Relaxed surfaces of YFeC (P42/mmc)

Miller indices refer to the conventional cell with roughly a = 3.7 Å, c = 6.8 Å. A slab's termination, or an adsorbate's site, needn't be the most stable one. Unless it was free, the lattice is the bulk crystal's, which may come from another functional.

A (101) slab (32 C, 32 Fe and 32 Y atoms), relaxed in r2SCAN:
96
Lattice="8.7082 0 0 2.3706 13.4385 0 0 0 28.4019" pbc="T T F"
Fe 4.325 8.461 7.99
Fe 2.935 11.404 7.991
Y 4.153 1.931 8.636
Y 2.632 5.275 8.62
Y 9.717 8.703 8.598
Y 8.061 12.053 8.621
C 3.212 7.639 9.188
Fe 6.63 9.271 9.16
C 10.288 11.044 9.173
Fe 5.015 12.624 9.167
C 2.022 0.942 9.329
C 6.218 0.88 9.273
C 4.693 4.209 9.29
C 7.591 7.67 9.299
C 5.895 10.983 9.261
Fe 1.264 2.64 9.398
C 9.206 4.335 9.36
Fe 8.519 6.061 9.435
Y 6.973 3.277 10.008
Y 8.505 0.003 10.067
Y 5.443 6.564 10.062
Y 3.775 9.986 10.271
Fe 2.347 7.246 10.836
Fe 9.496 10.67 10.857
Fe 5.54 0.552 10.964
Fe 3.974 3.897 10.971
Y 2.574 1.207 11.788
Y 1.008 4.531 11.806
Y 8.12 7.967 11.754
Y 6.537 11.308 11.753
C 0.382 0.177 12.541
Fe 8.289 1.855 12.518
C 7.494 3.528 12.525
Fe 6.731 5.217 12.506
C 1.619 6.918 12.509
C 5.938 6.9 12.531
C 8.74 10.292 12.507
C 4.735 0.173 12.613
C 3.178 3.535 12.632
Fe 5.162 8.583 12.578
C 4.37 10.27 12.624
Fe 3.56 11.947 12.594
Y 5.349 2.511 13.394
Y 3.779 5.882 13.379
Y 2.187 9.232 13.396
Y 9.299 12.606 13.355
Fe 9.513 6.546 14.146
Fe 2.372 3.155 14.25
Fe 7.946 9.908 14.157
Fe 6.31 13.231 14.238
Y 0.99 0.469 14.999
Y 8.106 3.818 15.016
Y 6.536 7.189 15.001
Y 4.957 10.533 15.04
Fe 6.723 1.118 15.817
C 8.707 6.165 15.763
C 7.15 9.527 15.782
Fe 1.987 11.192 15.801
C 9.885 12.869 15.771
C 1.557 2.782 15.886
C 5.947 2.8 15.864
Fe 5.154 4.484 15.889
C 4.39 6.173 15.87
Fe 3.595 7.845 15.877
C 2.794 9.523 15.854
C 5.515 12.847 15.889
Y 3.764 1.733 16.641
Y 2.168 5.17 16.589
Y 9.311 8.494 16.607
Y 7.718 11.83 16.642
Fe 7.911 5.803 17.424
Fe 6.344 9.148 17.431
Fe 4.759 12.468 17.538
Fe 0.829 2.454 17.559
Y 10.48 13.153 18.124
Y 6.442 3.136 18.333
Y 3.38 9.698 18.328
Y 4.911 6.424 18.387
Fe 3.366 3.639 18.96
C 2.679 5.365 19.036
Fe 1.913 7.06 18.997
C 4.294 2.03 19.097
C 7.192 5.491 19.105
C 5.667 8.82 19.122
C 9.863 8.758 19.066
C 8.36 12.156 19.135
Fe 5.254 0.429 19.235
C 8.673 2.061 19.207
Fe 9.241 10.515 19.228
C 3.967 12.094 19.222
Y 2.168 0.998 19.797
Y 9.252 4.425 19.776
Y 7.732 7.769 19.759
Y 6.194 11.086 19.774
Fe 7.56 1.24 20.405
Fe 2.612 11.735 20.404

A (101) slab (16 C, 16 Fe and 16 Y atoms, net moment 0.8 μB), relaxed in r2SCAN with the first 20 atoms held:
48
Lattice="7.429 0 0 3.7145 7.8763 0 0 0 27.583" pbc="T T F"
Fe 1.857 0.435 11.744
C 3.714 0.435 11.744
Fe 5.572 0.435 11.744
C 7.429 0.435 11.744
C 5.572 4.373 11.744
C 9.286 4.373 11.744
Y 3.714 5.904 12.563
Y 7.429 5.904 12.563
Fe 1.857 3.497 13.382
Fe 5.572 3.497 13.382
Y 3.714 1.09 14.201
Y 7.429 1.09 14.201
C 1.857 2.621 15.02
C 5.572 2.621 15.02
C 3.714 6.559 15.02
Fe 5.572 6.559 15.02
C 7.429 6.559 15.02
Fe 9.286 6.559 15.02
Y 3.714 4.152 15.839
Y 7.429 4.152 15.839
Y 3.748 4.686 7.811
Y 7.396 4.686 7.811
C 3.714 2.341 8.541
Fe 5.572 2.297 8.522
C 7.429 2.341 8.541
C 9.286 6.107 8.469
C 5.572 6.153 8.463
Fe 1.857 2.519 8.67
Y 3.706 7.752 9.222
Y 7.437 7.752 9.222
Fe 9.286 5.202 10.076
Fe 5.572 5.309 10.126
Y 3.749 2.855 10.997
Y 7.395 2.855 10.997
Fe 1.856 1.794 16.689
Fe 5.571 1.795 16.689
Y 3.711 7.22 17.398
Y 7.427 7.221 17.398
C 3.714 4.855 18.323
C 7.428 4.855 18.322
C 1.854 0.933 18.377
C 5.571 0.932 18.375
Fe 5.57 4.938 18.406
Fe 9.286 4.938 18.402
Y 3.713 2.454 18.981
Y 7.426 2.457 18.979
Fe 5.572 7.455 19.607
Fe 9.281 7.456 19.608

A (103) slab (24 C, 24 Fe and 24 Y atoms), relaxed in r2SCAN with the first 26 atoms held:
72
Lattice="7.429 0 0 3.7145 13.1307 0 0 0 27.0885" pbc="T T F"
Fe 1.857 2.098 11.58
Fe 5.572 2.098 11.58
Y 3.714 4.592 12.071
Y 7.429 4.592 12.071
C 1.857 0.521 12.562
C 5.572 0.521 12.562
C 3.714 7.087 12.562
Fe 5.572 7.087 12.562
C 7.429 7.087 12.562
Fe 9.286 7.087 12.562
Y 3.714 9.581 13.053
Y 7.429 9.581 13.053
Fe 5.572 12.076 13.544
Fe 9.286 12.076 13.544
Y 3.714 1.44 14.035
Y 7.429 1.44 14.035
Fe 1.857 3.934 14.527
C 3.714 3.934 14.527
Fe 5.572 3.934 14.527
C 7.429 3.934 14.527
C 5.572 10.5 14.527
C 9.286 10.5 14.527
Y 3.714 6.429 15.018
Y 7.429 6.429 15.018
Fe 5.572 8.924 15.509
Fe 9.286 8.924 15.509
Fe 5.571 8.636 8.122
Y 3.662 11.042 8.232
Y 7.481 11.042 8.232
Fe 1.857 0.201 8.781
C 3.717 0.236 8.755
Fe 5.572 0.224 8.807
C 7.426 0.236 8.756
C 5.571 7.008 8.796
Y 3.764 2.633 9.197
Y 7.38 2.633 9.197
Fe 5.571 5.28 9.528
Fe 1.858 5.085 9.62
Y 3.682 7.699 10.173
Y 7.461 7.699 10.172
Fe 5.572 10.074 10.251
C 1.857 3.488 10.398
C 5.572 3.67 10.521
C 3.711 10.201 10.515
C 7.433 10.2 10.515
Fe 9.286 10.245 10.57
C 1.857 6.266 10.901
Y 3.731 12.694 11.178
Y 7.412 12.694 11.178
Y 3.698 11.458 15.91
Y 7.446 11.458 15.91
C 1.857 4.757 16.188
Fe 1.857 0.776 16.52
C 3.711 0.82 16.573
C 7.433 0.821 16.573
C 5.572 7.351 16.568
C 9.286 7.534 16.691
Fe 5.572 0.948 16.835
Y 3.681 3.322 16.916
Y 7.461 3.323 16.916
Fe 1.858 5.937 17.468
Fe 5.57 5.741 17.561
Y 3.764 8.389 17.891
Y 7.379 8.388 17.891
C 5.571 4.013 18.291
C 3.717 10.785 18.333
Fe 5.572 10.798 18.284
C 7.426 10.785 18.333
Fe 9.286 10.82 18.306
Y 3.765 13.11 18.856
Y 7.378 13.11 18.856
Fe 5.571 2.385 18.967

A (100) slab (24 C, 24 Fe and 24 Y atoms, net moment 3.3 μB), relaxed in r2SCAN:
72
Lattice="10.17 0 0 0.6835 10.147 0 0 0 26.4435" pbc="T T F"
Y 8.268 0.792 7.959
Y 7.206 4.165 7.984
Y 3.525 5.866 7.959
Y 2.463 9.239 7.984
C 5.345 4.999 9.102
C 10.772 10.073 9.102
Fe 6.022 1.47 9.464
C 7.725 2.467 9.52
Fe 9.426 3.442 9.479
C 10.433 4.994 9.543
Fe 1.279 6.543 9.464
C 2.982 7.54 9.52
Fe 4.683 8.516 9.479
C 5.69 10.067 9.543
Fe 0.868 1.413 9.576
Fe 4.398 3.513 9.569
Fe 6.295 6.486 9.576
Fe 9.825 8.587 9.569
Y 3.764 1.118 11.372
Y 8.854 1.119 11.404
C 1.259 1.304 11.356
C 4.024 3.603 11.355
Y 1.518 3.798 11.372
Y 6.596 3.79 11.409
Y 4.111 6.193 11.404
Y 9.191 6.191 11.372
C 6.686 6.377 11.356
C 9.45 8.676 11.355
Y 1.853 8.863 11.409
Y 6.945 8.871 11.372
Fe 1.236 1.214 13.208
Fe 6.343 1.213 13.208
C 7.726 2.454 13.208
Fe 4.049 3.69 13.208
Fe 9.109 3.696 13.208
C 10.438 4.99 13.208
Fe 1.599 6.286 13.208
Fe 6.663 6.287 13.208
C 2.982 7.527 13.208
Fe 4.366 8.77 13.208
Fe 9.476 8.764 13.208
C 5.695 10.064 13.208
Y 3.764 1.118 15.045
Y 8.854 1.119 15.013
Y 1.518 3.798 15.045
Y 6.596 3.79 15.008
Y 4.111 6.193 15.013
Y 9.191 6.191 15.045
Y 1.853 8.863 15.008
Y 6.945 8.871 15.045
C 1.259 1.304 15.06
C 4.024 3.603 15.061
C 6.686 6.377 15.06
C 9.45 8.676 15.061
Fe 0.868 1.413 16.841
Fe 4.398 3.513 16.847
Fe 6.295 6.486 16.841
Fe 9.825 8.587 16.847
C 7.725 2.467 16.896
Fe 9.426 3.442 16.938
C 10.433 4.994 16.873
C 2.982 7.54 16.896
Fe 4.683 8.516 16.938
C 5.69 10.067 16.873
Fe 6.022 1.47 16.952
Fe 1.279 6.543 16.952
C 5.345 4.999 17.314
C 10.772 10.073 17.314
Y 7.206 4.165 18.433
Y 2.463 9.239 18.433
Y 8.268 0.792 18.457
Y 3.525 5.866 18.457

A (102) slab (20 C, 20 Fe and 20 Y atoms, net moment 3.8 μB), relaxed in r2SCAN:
60
Lattice="7.429 0 0 0 10.17 0 0 0 27.9837" pbc="T T F"
C 1.857 7.732 8.211
Y 0.001 3.683 8.897
Y 3.713 3.683 8.897
Y 0.04 8.926 8.918
Y 3.674 8.926 8.918
Fe 1.857 6.197 9.024
Fe 5.572 6.268 9.122
C 0.015 1.246 9.165
C 3.7 1.246 9.165
Fe 5.572 1.268 9.194
Fe 1.857 1.351 9.343
C 1.857 4.691 10.141
C 5.572 4.734 10.125
Fe 1.857 3.214 11.279
Fe 5.572 8.402 11.34
Fe 5.572 3.315 11.362
Fe 1.857 8.409 11.364
C 3.72 8.442 11.393
C 7.424 8.442 11.393
Y 0.026 5.917 11.481
Y 3.689 5.917 11.481
Y 3.732 0.792 11.614
Y 7.411 0.792 11.614
C 1.857 2.028 12.733
C 5.572 2.059 12.751
Fe 1.857 0.673 13.992
Fe 5.572 0.673 13.992
Y 0.008 3.237 14.025
Y 3.706 3.237 14.025
C 0.002 5.758 13.992
Fe 1.857 5.758 13.992
C 3.713 5.758 13.992
Fe 5.572 5.758 13.992
Y 0.008 8.28 13.959
Y 3.706 8.28 13.959
C 5.572 9.457 15.232
C 1.857 9.489 15.251
Y 3.732 0.554 16.37
Y 7.411 0.554 16.37
Y 0.026 5.599 16.503
Y 3.689 5.599 16.503
Fe 1.857 3.108 16.62
C 3.72 3.075 16.591
Fe 5.572 3.115 16.644
C 7.424 3.075 16.591
Fe 5.572 8.201 16.622
Fe 1.857 8.302 16.705
C 1.857 6.826 17.843
C 5.572 6.783 17.858
Fe 1.857 10.165 18.641
C 0.015 0.101 18.818
C 3.7 0.101 18.818
Fe 5.572 0.079 18.789
Fe 5.572 5.248 18.862
Fe 1.857 5.32 18.96
Y 0.04 2.591 19.066
Y 3.674 2.591 19.066
Y 0.001 7.834 19.087
Y 3.713 7.834 19.087
C 1.857 3.784 19.773

A (211) slab (28 C, 28 Fe and 28 Y atoms), relaxed in r2SCAN with the first 28 atoms held:
84
Lattice="8.7082 0 0 0.7982 13.6226 0 0 0 26.2053" pbc="T T F"
Y 8.908 5.938 11.285
Y 4.953 12.749 11.285
Fe 5.939 4.971 11.689
Fe 1.984 11.783 11.689
Y 2.969 4.005 12.093
Y 7.722 10.816 12.093
Fe 8.708 3.038 12.497
C 2.377 6.444 12.497
C 6.731 6.444 12.497
Fe 4.753 9.85 12.497
C 2.776 13.255 12.497
C 7.13 13.255 12.497
Y 5.739 2.072 12.901
Y 1.784 8.883 12.901
Fe 2.77 1.106 13.305
Fe 7.523 7.917 13.305
Y 8.509 0.139 13.709
Y 4.554 6.951 13.709
C 3.562 2.578 14.112
C 7.916 2.578 14.112
Fe 1.584 5.984 14.112
C 3.961 9.39 14.112
C 8.315 9.39 14.112
Fe 6.338 12.795 14.112
Y 7.323 5.018 14.516
Y 3.368 11.829 14.516
Fe 4.354 4.051 14.92
Fe 9.107 10.863 14.92
Y 5.697 0.28 8.217
Fe 0.583 1.442 8.154
Y 1.742 7.091 8.217
Fe 5.336 8.253 8.154
C 2.428 1.918 8.75
C 7.181 8.729 8.75
Fe 2.697 0.032 8.765
Fe 7.45 6.843 8.765
Y 4.588 5.124 9.006
Y 9.342 11.936 9.006
C 7.847 0.81 9.16
C 3.892 7.622 9.16
Fe 1.724 3.654 9.428
Fe 6.477 10.465 9.428
C 2.262 5.381 9.689
C 7.016 12.192 9.689
Fe 4.061 2.212 9.823
Y 7.312 3.155 9.775
Fe 8.813 9.024 9.823
Y 3.357 9.966 9.775
C 6.785 5.585 9.914
C 2.83 12.396 9.913
Fe 2.996 6.806 10.734
Fe 7.75 13.617 10.734
Y 1.127 1.038 10.787
Y 5.88 7.849 10.787
C 5.058 3.434 10.86
C 0.754 3.458 10.91
C 1.103 10.246 10.86
C 5.507 10.269 10.91
Y 1.386 3.083 15.244
Y 6.139 9.894 15.244
Fe 7.108 2.149 15.714
Fe 3.153 8.96 15.714
C 5.147 5.527 15.758
C 0.77 5.551 15.759
C 1.192 12.338 15.758
C 5.523 12.362 15.759
Y 4.155 1.184 16.166
Y 8.908 7.996 16.166
Fe 1.232 0.154 16.597
Fe 5.985 6.965 16.597
Y 2.941 6.086 16.824
Y 7.694 12.898 16.824
C 1.964 1.728 17.282
Fe 8.791 4.918 17.344
C 6.717 8.54 17.282
Fe 4.836 11.729 17.343
C 6.38 1.654 17.364
C 2.425 8.465 17.364
Y 5.722 4.003 17.583
Y 1.767 10.814 17.583
Fe 2.532 3.297 18.01
Fe 7.286 10.109 18.01
Y 8.536 2.022 18.309
Y 4.581 8.834 18.309

A (102) slab (40 C, 40 Fe and 40 Y atoms), relaxed in r2SCAN with the first 48 atoms held:
120
Lattice="7.429 0 0 0 20.3399 0 0 0 26.7154" pbc="T T F"
C 0 1.015 11.455
Fe 1.857 1.015 11.455
C 3.714 1.015 11.455
Fe 5.572 1.015 11.455
Y 0 3.557 11.455
Y 3.714 3.557 11.455
Fe 1.857 6.1 11.455
Fe 5.572 6.1 11.455
Y 0 8.642 11.455
Y 3.714 8.642 11.455
C 0 11.185 11.455
Fe 1.857 11.185 11.455
C 3.714 11.185 11.455
Fe 5.572 11.185 11.455
Y 0 13.727 11.455
Y 3.714 13.727 11.455
Fe 1.857 16.27 11.455
Fe 5.572 16.27 11.455
Y 0 18.812 11.455
Y 3.714 18.812 11.455
C 1.857 4.743 12.723
C 5.572 4.743 12.723
C 1.857 14.913 12.723
C 5.572 14.913 12.723
Y 0 0.844 13.992
Y 3.714 0.844 13.992
Fe 1.857 3.387 13.992
Fe 5.572 3.387 13.992
Y 0 5.929 13.992
Y 3.714 5.929 13.992
C 0 8.472 13.992
Fe 1.857 8.472 13.992
C 3.714 8.472 13.992
Fe 5.572 8.472 13.992
Y 0 11.014 13.992
Y 3.714 11.014 13.992
Fe 1.857 13.557 13.992
Fe 5.572 13.557 13.992
Y 0 16.099 13.992
Y 3.714 16.099 13.992
C 0 18.642 13.992
Fe 1.857 18.642 13.992
C 3.714 18.642 13.992
Fe 5.572 18.642 13.992
C 1.857 2.03 15.26
C 5.572 2.03 15.26
C 1.857 12.2 15.26
C 5.572 12.2 15.26
Y -0.001 1.167 8.996
Y 3.714 1.271 8.995
C 0 3.627 8.955
Fe 1.857 3.675 8.976
C 3.714 3.731 8.956
Fe 5.572 3.675 8.976
Y 0.001 6.057 8.966
Y 3.715 6.158 8.953
Fe 1.519 8.692 8.975
Fe 5.912 8.692 8.975
Y 3.715 11.337 8.996
Y 0.001 11.441 8.995
Fe 1.857 13.845 8.976
C 3.715 13.797 8.955
Fe 5.572 13.845 8.976
C 0 13.901 8.956
Y 3.714 16.227 8.966
Y 7.428 16.328 8.953
Fe 2.195 18.862 8.975
Fe 5.232 18.862 8.975
C 1.858 10.116 9.944
C 5.572 10.116 9.944
C 1.857 20.286 9.944
C 5.571 20.286 9.944
C 1.847 7.267 10.036
C 5.584 7.267 10.036
C 1.868 17.437 10.036
C 5.56 17.437 10.036
Y 0 3.259 16.431
Y 3.714 3.257 16.431
Y 0 13.427 16.431
Y 3.715 13.429 16.431
C 0.001 5.812 16.535
C 3.715 5.811 16.533
Y 0.001 8.328 16.527
Y 3.715 8.328 16.525
C -0.001 15.981 16.533
C 3.714 15.982 16.535
Y 3.714 18.498 16.527
Y 7.428 18.498 16.525
Fe 1.857 0.715 16.558
Fe 5.571 0.715 16.559
Fe 1.858 5.813 16.586
Fe 5.572 5.813 16.586
Fe 1.858 10.885 16.558
Fe 5.572 10.885 16.559
Fe 1.857 15.983 16.586
Fe 5.571 15.983 16.586
C 1.858 9.57 17.904
C 5.572 9.57 17.904
C 1.856 19.74 17.904
C 5.571 19.74 17.904
Y 3.714 0.643 18.948
Y 7.428 0.649 18.944
C -0.001 3.117 18.943
Fe 1.857 3.138 18.898
C 3.714 3.11 18.943
Fe 5.571 3.138 18.898
Y 0.001 10.813 18.948
Y 3.715 10.819 18.944
C 0.001 13.28 18.943
Fe 1.858 13.308 18.898
C 3.715 13.287 18.943
Fe 5.572 13.308 18.898
Y 0.001 5.571 18.952
Y 3.715 5.564 18.951
Y -0.001 15.734 18.951
Y 3.714 15.741 18.952
Fe 1.877 8.174 19.094
Fe 5.553 8.174 19.094
Fe 1.837 18.344 19.094
Fe 5.59 18.344 19.094
